Relaxed structures: amorphous B61Si22Ca17 oxide

A learned potential made each cell by melting and quenching, and DFT then relaxed it at 0 K.

A cell of the glass, with its volume free (B24Ca7O61Si9), relaxed in r2SCAN+rVV10:
101
Lattice="10.8596 0 0 0 10.8596 0 0 0 10.8596" pbc="T T T"
O 2.168 5.461 0.036
O 5.307 1.497 0.144
B 7.541 10.211 0.327
O 10.38 4.524 0.404
O 1.159 2.135 0.556
O 8.289 3.313 0.596
O 6.724 9.302 0.942
B 9.249 4.276 0.986
B 4.825 4.448 1.035
O 8.121 0.365 1.057
O 6.242 4.356 1.162
Si 2.994 9.797 1.307
O 2.786 0.558 1.396
B 7.123 3.36 1.375
Ca 7.081 6.78 1.513
B 1.481 1.209 1.653
Ca 1.592 4.358 1.801
O 4.496 9.518 1.753
O 0.442 0.263 1.871
O 4.003 3.907 1.956
O 8.711 4.991 2.09
B 5.87 9.477 2.12
Ca 4.454 1.733 2.298
O 6.9 2.386 2.298
O 1.814 9.191 2.279
B 0.601 9.868 2.337
Si 7.624 0.919 2.49
O 5.294 6.347 2.828
O 10.344 9.248 2.84
O 1.727 2.098 2.855
B 9.499 5.739 2.914
O 6.27 10.857 2.87
O 9.03 7.008 3.12
O 6.21 8.459 3.051
O 10.645 5.227 3.409
B 5.281 7.509 3.477
O 2.26 5.777 3.644
O 8.678 0.947 3.65
Si 9.853 8.197 3.935
B 1.021 2.146 4.042
Ca 4.281 5.001 4.261
B 5.696 0.088 4.417
O 0.054 1.26 4.365
Si 0.908 5.992 4.412
O 4.567 10.111 4.416
O 5.278 1.479 4.498
O 0.257 7.469 4.637
O 4.476 7.75 4.594
B 9.545 1.426 4.686
O 1.365 3.199 4.845
O 8.727 8.857 4.859
O 9.157 2.69 5.221
B 4.405 8.992 5.178
O 6.741 10.595 5.317
B 4.631 1.934 5.66
O 4.244 3.204 5.749
O 5.939 5.556 5.761
Si 8.122 9.99 5.809
O 9.319 0.332 5.9
O 0.843 5.236 5.866
B 0.964 3.862 5.98
O 8.565 6.449 6.432
B 8.795 3.029 6.483
O 4.174 9.138 6.52
Si 7.257 5.48 6.604
B 10.502 0.03 6.694
O 4.448 1.03 6.697
O 7.749 3.905 6.682
O 10.785 9.564 6.692
O 0.761 3.338 7.2
O 0.317 0.964 7.332
O 7.969 9.496 7.334
B 9.595 6.381 7.405
O 10.541 7.377 7.496
Si 4.333 10.475 7.458
O 9.378 2.564 7.638
B 0.226 8.597 7.631
Ca 4.809 4.239 7.674
B 10.827 2.274 7.822
O 6.747 5.62 8.205
O 9.644 5.376 8.272
O 5.652 10.282 8.385
O 3.041 10.584 8.399
Si 6.994 9.419 8.628
O 1.063 8.825 8.682
O 3.085 4.952 8.783
O 6.623 7.883 8.895
O 6.111 2.76 8.984
Ca 8.203 3.974 9.195
Ca 0.769 4.862 9.204
B 7.026 6.601 9.204
O 0.247 2.458 9.262
Si 1.944 9.976 9.404
O 0.976 0.286 9.929
O 7.818 10.109 9.855
B 5.686 2.077 9.964
B 3.225 5.183 10.119
B 0.792 1.616 10.194
O 7.62 6.194 10.307
O 4.519 5.01 10.685
O 2.712 9.283 10.655

A cell of the glass, with its volume free (B24Ca7O59Si8), relaxed in r2SCAN+rVV10:
98
Lattice="10.8097 0 0 0 10.8097 0 0 0 10.8097" pbc="T T T"
O 2.876 3.605 0.048
O 6.734 8.675 0.299
B 10.178 4.426 0.447
O 7.181 4.784 0.358
O 4.28 5.539 0.381
Si 1.632 7.898 0.516
O 0.183 3.404 0.635
Ca 6.816 0.069 0.741
B 3.554 4.464 0.835
O 3.04 8.543 1.035
O 10.064 5.601 1.15
O 2.272 0.721 1.63
Ca 6.006 6.838 1.559
B 7.308 4.287 1.758
O 8.283 3.231 1.869
O 0.75 7.668 1.87
O 6.019 3.792 2.188
O 3.506 4.175 2.174
Ca 1.362 2.726 2.413
Si 0.038 6.308 2.37
B 3.431 8.683 2.359
O 8.081 0.107 2.478
O 7.609 5.507 2.586
B 2.527 0.179 2.81
O 4.237 7.702 2.857
B 9.049 3.005 2.973
O 1.025 5.158 2.981
O 3.109 9.768 3.114
O 9.665 1.801 3.2
Si 4.843 4.209 3.178
B 8.737 0.705 3.433
O 9.765 6.647 3.532
Si 8.641 5.502 3.845
O 5.022 5.725 3.756
O 2.233 0.999 3.91
O 9.278 4.008 3.9
B 2.026 5.191 3.954
B 4.043 6.813 4.06
O 2.692 6.337 4.151
O 4.528 3.138 4.327
O 2.223 3.944 4.529
O 8.503 0.495 4.803
B 3.444 3.341 5.222
O 7.935 5.889 5.229
B 2.367 1.03 5.272
O 4.374 7.548 5.299
O 9.961 9.571 5.443
B 8.882 10.398 5.706
B 7.894 7.127 5.826
O 6.718 7.829 5.752
O 2.932 2.112 5.852
B 5.524 7.176 5.933
B 10.123 8.324 5.978
O 1.831 0.049 6.08
O 0.546 7.807 6.18
O 3.739 4.228 6.356
O 9.001 7.641 6.413
O 0.344 5.407 6.541
O 5.518 6.171 6.858
O 8.23 10.303 6.93
Ca 1.401 3.555 6.951
O 6.321 3.656 6.975
B 0.654 6.596 6.976
B 0.905 0.385 7.099
O 0.193 1.497 7.178
Si 5.049 4.66 7.163
Ca 2.711 8.777 7.287
B 7.184 3.6 8.02
O 0.906 10.141 8.041
O 5.802 0.949 8.148
O 1.229 6.994 8.186
O 7.762 2.385 8.395
Si 8.138 9.705 8.42
O 3.833 10.35 8.457
B 7.05 1.207 8.552
O 6.954 8.636 8.673
O 4.752 4.649 8.772
O 7.458 4.681 8.796
O 1.948 4.82 8.929
B 4.848 0.263 8.985
O 3.383 6.865 8.971
O 9.508 9.114 9.038
O 1.808 2.507 9.095
B 1.996 6.266 9.166
O 7.78 0.262 9.308
Ca 10.259 2.303 9.338
Si 0.058 9.901 9.445
B 2.21 3.665 9.636
Si 4.577 6.009 9.622
O 5.866 6.923 9.861
B 6.529 8.145 9.895
O 9.315 4.339 10.132
B 7.976 4.626 10.082
O 10.73 0.445 10.227
O 4.937 0.519 10.328
Ca 2.572 0.563 10.254
O 1.097 9.01 10.299
O 1.644 6.493 10.56

A cell of the glass, with its volume free (B24Ca6O60Si9), relaxed in r2SCAN+rVV10:
99
Lattice="10.6367 0 0 0 10.6367 0 0 0 10.6367" pbc="T T T"
B 9.902 3.249 0.168
O 6.501 6.396 0.171
O 2.927 7.185 0.163
O 7.091 4.076 0.31
O 5.3 8.815 0.392
Si 5.204 10.455 0.377
Si 10.557 9.705 0.472
B 6.313 5.145 0.667
O 2.891 2.231 0.958
O 10.324 2.588 1.294
O 0.357 0.349 1.403
O 10.294 8.418 1.386
Ca 1.698 4.159 1.6
O 5.395 4.812 1.619
B 2.905 7.53 1.627
B 9.963 1.286 1.711
O 4.997 0.257 1.893
O 2.968 8.858 2.028
Ca 2.603 0.396 2.229
O 1.701 6.793 2.156
O 4.215 6.839 2.159
O 8.848 0.916 2.282
Ca 6.717 1.691 2.349
B 4.436 5.519 2.3
Si 0.365 7.607 2.603
Ca 5.06 8.86 3.028
O 3.642 4.738 3.127
O 9.855 6.57 3.075
B 9.874 5.291 3.538
O 1.615 2.634 3.69
O 8.688 4.638 3.712
O 0.439 4.655 3.737
O 0.619 8.696 3.802
O 6.662 10.542 3.851
O 3.762 1.638 3.969
B 8.658 3.29 4.062
O 7.539 2.584 4.176
O 9.884 2.621 4.232
B 2.863 2.651 4.172
B 0.476 3.362 4.441
B 3.986 4.883 4.547
O 2.338 10.54 4.627
Ca 8.771 0.535 4.712
O 5.386 4.802 4.794
B 6.024 0.069 5.004
Si 1.469 9.247 5.042
B 3.544 0.626 5.07
O 3.274 3.632 5.135
O 3.48 6.079 5.14
O 6.207 7.955 5.069
B 7.431 8.329 5.113
O 4.66 10.318 5.109
O 8.573 8.822 5.171
O 2.562 8.127 5.514
B 2.415 6.727 5.602
B 6.021 4.187 5.821
O 0.752 3.45 5.852
O 6.773 0.47 6.101
O 3.36 1.347 6.333
O 7.203 4.643 6.316
O 1.33 6.233 6.269
O 0.493 9.67 6.256
O 5.416 3.13 6.515
Si 3.829 2.871 6.551
Ca 4.619 8.443 6.717
O 10.443 1.202 6.767
O 8.999 3.314 7.009
B 0.554 0.119 7.109
Si 10.542 2.83 7.077
B 7.903 4.027 7.322
B 6.679 10.608 7.407
B 1.483 6.027 7.622
O 3.101 3.752 7.674
O 5.653 9.927 7.874
O 7.853 0.153 8.15
O 2.691 6.492 8.146
O 1.305 0.079 8.24
O 0.541 5.452 8.379
O 0.543 3.074 8.53
O 7.429 4.186 8.612
O 2.892 8.941 8.643
O 4.913 7.348 8.944
B 3.108 3.623 9.042
B 1.807 9.702 9.006
B 0.788 4.327 9.247
Si 3.28 7.457 9.298
O 7.389 8.5 9.54
O 4.039 2.761 9.555
Si 7.801 10.092 9.61
B 7.799 3.709 9.822
O 2.187 4.271 9.799
O 8.818 2.825 10.076
Si 6.059 7.746 10.053
O 3.971 0.528 10.236
O 1.185 9.378 10.168
O 9.279 10.145 10.242
B 3.598 1.872 10.531
O 10.602 4.381 10.491
O 6.722 0.279 10.551

A cell of the glass, with its volume free (B24Ca7O61Si9), relaxed in r2SCAN+rVV10:
101
Lattice="10.8562 0 0 0 10.8562 0 0 0 10.8562" pbc="T T T"
O 5.695 10.139 0.239
O 3.54 0.549 0.4
B 2.701 1.765 0.415
O 3.432 7.932 0.404
B 4.685 10.851 0.357
O 0.607 6.853 0.725
O 1.278 1.225 0.771
O 8.714 5.334 0.941
Ca 5.68 7.835 0.945
O 5.614 5.566 1.009
O 8.374 9.588 0.952
B 8.03 6.419 1.139
O 9.077 1.255 1.319
Ca 7.395 3.5 1.391
O 2.698 2.585 1.68
B 1.405 2.11 1.806
B 3.047 8.208 1.831
O 1.859 9.028 1.932
B 0.383 6.442 2.015
Si 9.004 10.662 1.999
O 5.392 2.711 2.108
Ca 3.938 4.528 2.165
O 0.462 5.125 2.317
O 7.572 7.034 2.327
O 10.478 10.05 2.312
O 4.192 8.937 2.4
O 2.998 6.892 2.563
O 0.477 2.51 2.683
O 4.732 0.607 2.997
O 0.085 7.412 2.951
Si 0.607 8.951 2.987
B 5.088 1.949 3.148
O 8.132 0.045 3.33
Si 0.547 3.954 3.425
O 7.864 3.988 3.54
Si 4.592 9.986 3.589
B 3.318 6.817 3.918
Si 7.978 7.043 3.921
B 8.903 4.597 4.021
O 6.058 9.415 3.975
O 1.995 4.189 4.136
O 8.536 8.539 4.243
O 9.082 5.951 4.273
O 4.417 6.07 4.274
O 5.085 2.506 4.44
O 10.123 3.921 4.408
Si 7.563 9.824 4.398
O 0.959 9.395 4.508
O 3.52 9.877 4.799
O 6.719 6.881 4.889
O 2.608 7.441 4.887
Si 2.299 8.964 5.342
B 5.675 1.973 5.548
B 2.105 3.857 5.52
Si 5.444 6.219 5.583
O 5.431 0.655 5.895
O 7.523 10.394 5.899
O 1.358 2.906 6.056
O 2.948 4.729 6.176
O 6.584 2.618 6.328
O 5.788 4.819 6.261
Ca 9.917 3.152 6.577
B 6.846 3.964 6.567
B 6.365 10.772 6.57
O 4.973 7.259 6.769
O 2.157 8.985 6.941
O 8.019 4.327 7.094
B 3.185 4.825 7.513
O 10.266 1.268 7.698
O 6.196 10.326 7.846
B 4.261 7.07 7.927
Ca 1.557 2.004 8.143
O 3.377 6.064 8.071
B 2.01 9.439 8.234
O 3.175 3.767 8.335
O 8.123 0.602 8.434
O 0.024 3.927 8.49
B 7.384 10.337 8.546
B 9.472 0.845 8.645
O 1.721 10.654 8.641
O 4.39 7.867 9.073
O 7.825 9.221 9.203
Ca 8.458 4.666 9.343
B 0.572 4.802 9.338
O 2.106 8.483 9.335
O 10.621 6.02 9.506
B 2.948 3.894 9.812
B 3.284 8.045 9.905
O 9.888 0.628 10.009
O 6.345 4.353 9.952
O 1.724 4.702 10.037
O 2.747 2.457 10.094
O 10.107 8.246 10.261
O 8.784 2.744 10.408
B 10.75 6.979 10.444
Si 8.533 8.645 10.505
O 3.977 4.488 10.629
B 5.349 4.807 10.707
Ca 0.905 10.078 10.737
B 9.262 1.604 10.833
O 7.736 7.269 10.851

A cell of the glass, with its volume free (B24Ca7O59Si8), relaxed in r2SCAN+rVV10:
98
Lattice="10.7008 0 0 0 10.7008 0 0 0 10.7008" pbc="T T T"
O 0.393 0.309 0.038
O 8.338 3.95 0.076
O 3.572 0.911 0.218
Ca 2.897 3.018 0.66
O 10.589 4.41 0.781
B 9.296 4.169 1.036
Si 7.851 7.617 1.31
B 10.608 8.164 1.399
O 1.085 7.194 1.472
O 9.414 7.292 1.474
O 5.185 10.114 1.488
Si 3.822 0.335 1.673
O 7.585 9.169 1.719
O 1.471 2.111 2.213
O 6.825 6.706 2.238
O 0.034 9.231 2.312
O 2.675 10.117 2.317
O 8.831 4.05 2.37
O 6.536 2.96 2.515
O 4.14 4.121 2.494
B 1.851 6.958 2.595
Si 6.321 9.673 2.573
O 4.257 1.549 2.67
O 2.43 5.745 2.836
B 7.815 2.939 3.032
B 5.735 7.083 3.01
Si 5.034 2.897 3.098
Si 1.406 9.48 3.095
O 8.51 1.765 3.226
B 1.085 2.47 3.35
B 3.727 5.266 3.352
O 4.742 6.299 3.437
O 5.654 8.435 3.431
O 6.751 0.188 3.519
O 1.99 7.982 3.533
B 9.018 4.67 3.666
B 8.021 0.651 3.851
O 9.797 5.548 4.162
O 7.989 3.869 4.288
O 1.09 10.405 4.376
O 0.744 2.918 4.478
O 5.05 3.007 4.721
O 8.751 0.06 4.812
O 3.462 4.777 4.752
O 8.924 8.341 4.911
Ca 1.154 4.987 5.103
B 4.207 3.837 5.442
B 8.764 9.52 5.39
B 7.468 3.842 5.633
Ca 4.334 8.74 5.721
Si 1.398 10.371 5.949
O 2.717 0.586 6.178
O 7.416 2.589 6.188
O 7.145 4.994 6.174
O 6.305 9.444 6.248
Ca 8.793 6.615 6.284
O 1.856 8.792 6.273
O 4.136 3.786 6.785
O 10.469 5.27 6.851
O 8.729 9.671 6.94
O 4.142 7.004 6.996
O 0.202 10.666 6.958
B 3.564 0.439 7.286
B 1.258 8.145 7.323
Si 7.155 9.886 7.477
O 10.655 8.346 7.676
B 10.069 9.738 7.689
O 4.186 1.514 7.84
Si 7.074 2.324 7.756
O 1.784 4.524 7.785
Ca 5.726 5.496 7.845
O 3.864 9.926 7.781
B 0.423 4.722 7.873
B 3.258 6.701 7.933
O 6.892 0.725 8.005
B 4.335 2.935 7.982
O 1.954 7.25 8.099
O 7.461 6.97 8.154
O 5.797 3.135 8.336
O 8.297 2.884 8.628
O 3.576 5.761 8.885
O 6.899 9.147 8.945
B 2.69 4.562 8.957
O 9.771 10.121 9.007
O 3.534 3.413 9.082
O 10.494 4.524 9.107
B 7.284 7.8 9.176
Ca 5.023 0.007 9.516
B 8.667 2.921 9.922
Ca 0.521 6.636 9.981
O 0.877 2.581 10.201
B 0.589 4.006 10.223
O 1.872 4.723 10.208
B 10.484 9.935 10.157
B 10.686 1.585 10.468
O 9.346 1.866 10.483
O 7.368 7.38 10.485
O 10.626 8.672 10.677

A cell of the glass, with its volume free (B24Ca6O60Si9), relaxed in r2SCAN+rVV10:
99
Lattice="10.75 0 0 0 10.75 0 0 0 10.75" pbc="T T T"
O 7.179 0.774 0.088
Ca 1.186 7.846 0.071
O 5.704 7.803 0.148
O 1.146 10.465 0.097
O 3.374 7.674 0.385
Si 7.279 7.982 0.482
O 3.243 0.343 0.925
B 4.556 7.943 0.923
B 7.653 0.027 1.089
O 5.114 4.052 1.102
B 10.517 5.107 1.085
O 7.484 4.404 1.153
O 7.91 6.765 1.256
O 7.479 9.403 1.303
O 0.97 4.518 1.38
B 6.351 3.77 1.618
O 9.563 5.176 2.022
B 8.15 5.457 1.972
O 0.283 7.639 1.995
B 2.876 0.114 2.224
O 8.2 0.658 2.178
O 4.729 8.342 2.251
O 6.391 2.715 2.484
B 1.094 3.865 2.582
O 2.724 9.566 2.7
O 0.301 2.795 2.889
B 3.584 8.547 2.983
O 2.665 1.105 3.118
Si 7.538 1.83 3.151
O 7.581 5.496 3.298
O 2.057 4.316 3.438
Si 10.666 7.97 3.466
O 8.783 2.758 3.562
B 10.067 2.308 3.67
Ca 7.764 9.39 3.737
O 10.439 9.61 3.711
O 9.23 7.439 4.059
O 3.375 7.792 4.102
O 6.833 0.846 4.22
B 2.767 0.725 4.459
Si 7.957 6.467 4.517
O 10.274 1.291 4.573
O 0.981 7.519 4.637
B 2.257 4.016 4.75
O 6.84 7.578 4.849
Si 0.176 10.616 4.897
O 3.978 0.974 5.017
B 2.312 7.637 5.017
O 1.774 0.019 5.086
O 1.476 3.099 5.425
O 3.263 4.679 5.378
B 7.05 0.76 5.661
O 8.133 10.45 5.738
O 10.181 4.13 5.896
O 8.354 5.627 5.873
O 7.554 2.02 6.149
Ca 4.923 7.435 6.077
B 4.537 0.467 6.17
O 5.869 0.29 6.319
B 0.408 3.227 6.261
O 2.606 7.542 6.299
O 10.364 9.978 6.319
B 8.974 4.539 6.428
B 3.559 4.733 6.741
B 9.025 10.11 6.7
O 3.719 0.048 7.175
O 4.476 5.568 7.182
Ca 0.548 7.3 7.165
O 0.248 2.427 7.353
B 7.755 2.547 7.361
O 8.303 3.829 7.443
O 2.765 3.905 7.551
O 8.608 9.825 7.954
O 4.607 8.431 8.102
O 10.07 5.658 8.221
Si 4.29 9.94 8.45
O 7.47 1.921 8.548
B 0.699 2.102 8.591
B 2.637 3.656 8.877
O 10.632 8.414 8.964
O 5.595 10.674 9.062
O 0.01 1.093 9.212
O 1.471 6.19 9.157
Ca 4.032 6.541 9.197
O 1.681 2.749 9.289
B 0.194 5.74 9.255
Si 9.246 9.11 9.263
Si 6.372 1.236 9.521
O 5.914 5.047 9.535
Ca 8.12 5.22 9.539
O 3.021 10.128 9.484
O 5.298 2.388 9.84
O 3.45 4.214 9.83
O 8.074 8.109 9.81
B 0.03 0.139 10.169
Si 5.013 3.939 10.234
O 9.59 10.225 10.435
O 10.29 5.555 10.533
B 2.522 10.613 10.625
